Relaxed crystal structures

SrCa3Ru4O12 (Pm), relaxed in r2SCAN:
{"group": "Pm", "cell": {"a": 5.404, "b": 7.718, "c": 5.539, "beta": 89.99}, "sites": [["Sr", "1a", -0.0012, 0, -0.0009], ["Ca", "1a", 0.4764, 0, 0.5083], ["Ca", "1b", 0.5039, 0.5, 0.4028], ["Ca", "1b", 0.9782, 0.5, 0.8987], ["Ru", "2c", 0.4899, 0.2528, 0.956], ["Ru", "2c", 0.9915, 0.2523, 0.455], ["O", "1a", 0.5566, 0, 0.9284], ["O", "1a", 0.9006, 0, 0.4486], ["O", "1b", 0.0817, 0.5, 0.4752], ["O", "1b", 0.3996, 0.5, 0.9844], ["O", "2c", 0.1979, 0.2158, 0.7451], ["O", "2c", 0.2941, 0.2071, 0.2558], ["O", "2c", 0.6945, 0.2992, 0.6618], ["O", "2c", 0.7897, 0.2974, 0.1598]]}

Ta2VRu (Fm-3m), relaxed in r2SCAN:
{"group": "Fm-3m", "cell": {"a": 6.294}, "sites": [["Ta", "8c", 0.25, 0.25, 0.25], ["V", "4a", 0, 0, 0], ["Ru", "4b", 0.5, 0.5, 0.5]]}
